Relaxed structures: P63mc ZnO(10-10) on Pna21 CdP2(010)

3 cells of ZnO(10-10) on 1 of CdP2(010), with [0001] along [001]; the film is strained by +2.3% and −0.6% in the plane and −1.1% along its normal. The learned potential PET-MAD placed the film on the substrate, for up to three pairs of terminations. DFT then relaxed up to 6 Å on each side of the interface, with the rest of the substrate held and the rest of the film rigid, and the same atoms of each slab alone.

The interface (14 Cd, 48 O, 28 P and 48 Zn atoms), relaxed in r2SCAN+rVV10:
138
Lattice="5.1701 0 0 0 9.9192 0 0 0 56" pbc="T T F"
Cd 5.036 1.208 7.236
P 3.156 9.587 7.658
P 1.864 1.167 8.717
P 4.423 8.567 9.117
Cd 2.388 3.349 9.884
P 0.7 9.915 10.161
P 0.666 5.179 10.278
Cd 2.645 8.373 10.989
P 4.42 3.811 11.33
P 1.766 6.155 11.885
Cd 5.155 1.514 12.138
P 3.342 4.927 12.846
P 3.357 9.857 13.059
Cd 0.003 6.48 13.744
P 1.79 1.186 13.968
P 4.375 8.733 14.603
Cd 2.588 3.439 14.827
P 0.772 0.062 15.512
P 0.772 5.022 15.761
Cd 2.588 8.398 16.445
P 4.375 3.774 16.669
P 1.79 6.145 17.304
Cd 0.003 1.521 17.528
P 3.357 4.897 18.213
P 3.357 9.857 18.462
Cd 0.003 6.48 19.147
P 1.79 1.186 19.37
P 4.375 8.733 20.005
Cd 2.588 3.439 20.229
P 0.744 0.097 20.935
P 0.775 5.008 21.138
Cd 2.557 8.441 21.823
P 4.372 3.753 22.075
P 1.886 6.106 22.652
Cd 0.096 1.58 23.058
P 3.269 4.703 23.703
P 3.261 0.073 23.812
Cd 4.992 6.53 24.029
P 1.856 1.362 24.98
P 4.389 8.702 25.138
P 0.719 9.885 26.219
Cd 2.642 8.439 26.899
Zn 5.085 0.405 28.372
O 3.172 0.258 28.62
O 3.12 3.678 28.593
O 3.072 7.071 28.637
Zn 4.963 3.651 28.829
Zn 4.951 7.043 28.925
Zn 2.545 1.97 29.269
Zn 2.505 5.316 29.34
O 0.558 1.995 29.387
O 0.521 5.351 29.41
O 0.521 8.691 29.5
Zn 2.478 8.714 29.663
O 3.13 2.022 31.262
Zn 5.102 1.998 31.276
O 3.119 5.329 31.284
Zn 5.09 5.31 31.36
Zn 5.098 8.675 31.394
O 3.137 8.633 31.472
O 0.56 0.4 32.221
Zn 2.536 0.435 32.222
O 0.548 3.657 32.188
Zn 2.542 3.657 32.172
Zn 2.516 6.935 32.226
O 0.537 6.973 32.196
O 3.134 0.37 34.084
Zn 5.117 0.366 34.084
O 3.134 3.676 34.084
Zn 5.117 3.672 34.084
O 3.134 6.983 34.084
Zn 5.117 6.979 34.084
O 0.548 2.022 34.974
Zn 2.531 2.021 34.974
O 0.548 5.328 34.974
Zn 2.531 5.327 34.974
O 0.548 8.635 34.974
Zn 2.531 8.634 34.974
O 3.134 2.023 36.853
Zn 5.117 2.019 36.853
O 3.134 5.33 36.853
Zn 5.117 5.326 36.853
O 3.134 8.636 36.853
Zn 5.117 8.632 36.853
O 0.548 0.369 37.743
Zn 2.531 0.368 37.742
O 0.548 3.675 37.743
Zn 2.531 3.674 37.742
O 0.548 6.982 37.743
Zn 2.531 6.981 37.742
O 3.134 0.37 39.622
Zn 5.117 0.366 39.622
O 3.134 3.676 39.622
Zn 5.117 3.672 39.622
O 3.134 6.983 39.622
Zn 5.117 6.979 39.622
O 0.548 2.022 40.512
Zn 2.531 2.021 40.511
O 0.548 5.328 40.512
Zn 2.531 5.327 40.511
O 0.548 8.635 40.512
Zn 2.531 8.634 40.511
O 3.134 2.023 42.391
Zn 5.117 2.019 42.391
O 3.134 5.33 42.391
Zn 5.117 5.326 42.391
O 3.134 8.636 42.391
Zn 5.117 8.632 42.391
O 0.548 0.369 43.281
Zn 2.531 0.368 43.28
O 0.548 3.675 43.281
Zn 2.531 3.674 43.28
O 0.548 6.982 43.281
Zn 2.531 6.981 43.28
O 3.147 0.372 45.151
Zn 5.132 0.369 45.175
O 3.147 3.678 45.151
Zn 5.132 3.675 45.175
O 3.147 6.985 45.151
Zn 5.132 6.982 45.175
O 0.552 2.023 46.044
Zn 2.516 2.025 45.982
O 0.552 5.33 46.044
Zn 2.516 5.331 45.982
O 0.552 8.636 46.044
Zn 2.516 8.638 45.982
O 3.143 2.027 47.9
O 3.143 5.334 47.9
O 3.143 8.64 47.9
Zn 5.116 2.026 48.009
Zn 5.116 5.333 48.009
Zn 5.116 8.639 48.009
Zn 2.361 0.374 48.46
Zn 2.361 3.68 48.46
Zn 2.361 6.987 48.46
O 0.538 0.373 48.759
O 0.538 3.68 48.759
O 0.538 6.986 48.759

The strained slab of P63mc ZnO(10-10) alone (48 O and 48 Zn atoms), relaxed in r2SCAN+rVV10:
96
Lattice="5.1701 0 0 0 9.9192 0 0 0 33.6" pbc="T T F"
O 3.157 0.363 6.724
O 3.157 3.67 6.723
O 3.157 6.976 6.723
Zn 4.98 0.363 7.023
Zn 4.98 3.67 7.022
Zn 4.98 6.976 7.022
Zn 2.564 2.017 7.473
Zn 2.564 5.323 7.473
Zn 2.564 8.629 7.473
O 0.591 2.017 7.583
O 0.592 5.323 7.583
O 0.591 8.629 7.582
O 3.169 2.013 9.437
O 3.168 5.319 9.437
O 3.169 8.626 9.437
Zn 5.133 2.014 9.501
Zn 5.133 5.32 9.501
Zn 5.133 8.627 9.501
O 0.593 0.361 10.331
Zn 2.579 0.359 10.308
O 0.593 3.667 10.331
Zn 2.579 3.665 10.308
O 0.593 6.974 10.331
Zn 2.579 6.972 10.308
O 3.167 0.36 12.202
Zn 5.15 0.356 12.202
O 3.167 3.666 12.202
Zn 5.15 3.662 12.202
O 3.167 6.973 12.202
Zn 5.15 6.969 12.202
O 0.581 2.012 13.092
Zn 2.564 2.011 13.091
O 0.581 5.318 13.092
Zn 2.564 5.317 13.091
O 0.581 8.625 13.092
Zn 2.564 8.624 13.091
O 3.167 2.013 14.971
Zn 5.15 2.009 14.971
O 3.167 5.32 14.971
Zn 5.15 5.316 14.971
O 3.167 8.626 14.971
Zn 5.15 8.622 14.971
O 0.581 0.359 15.861
Zn 2.564 0.358 15.86
O 0.581 3.665 15.861
Zn 2.564 3.664 15.86
O 0.581 6.972 15.861
Zn 2.564 6.97 15.86
O 3.167 0.36 17.74
Zn 5.15 0.356 17.74
O 3.167 3.666 17.74
Zn 5.15 3.662 17.74
O 3.167 6.973 17.74
Zn 5.15 6.969 17.74
O 0.581 2.012 18.629
Zn 2.564 2.011 18.629
O 0.581 5.318 18.629
Zn 2.564 5.317 18.629
O 0.581 8.625 18.629
Zn 2.564 8.624 18.629
O 3.167 2.013 20.509
Zn 5.15 2.009 20.509
O 3.167 5.32 20.509
Zn 5.15 5.316 20.509
O 3.167 8.626 20.509
Zn 5.15 8.622 20.509
O 0.581 0.359 21.398
Zn 2.564 0.358 21.398
O 0.581 3.665 21.398
Zn 2.564 3.664 21.398
O 0.581 6.972 21.398
Zn 2.564 6.97 21.398
O 3.18 0.362 23.269
Zn 5.165 0.359 23.293
O 3.18 3.668 23.269
Zn 5.165 3.665 23.293
O 3.18 6.975 23.269
Zn 5.165 6.972 23.293
Zn 2.549 2.015 24.099
Zn 2.549 5.321 24.099
Zn 2.549 8.627 24.099
O 0.585 2.013 24.162
O 0.585 5.32 24.162
O 0.585 8.626 24.162
O 3.176 2.017 26.018
O 3.176 5.323 26.018
O 3.176 8.63 26.018
Zn 5.149 2.016 26.127
Zn 5.149 5.322 26.127
Zn 5.149 8.629 26.127
Zn 2.394 0.364 26.577
Zn 2.394 3.67 26.577
Zn 2.394 6.976 26.577
O 0.571 0.363 26.877
O 0.571 3.67 26.877
O 0.571 6.976 26.877
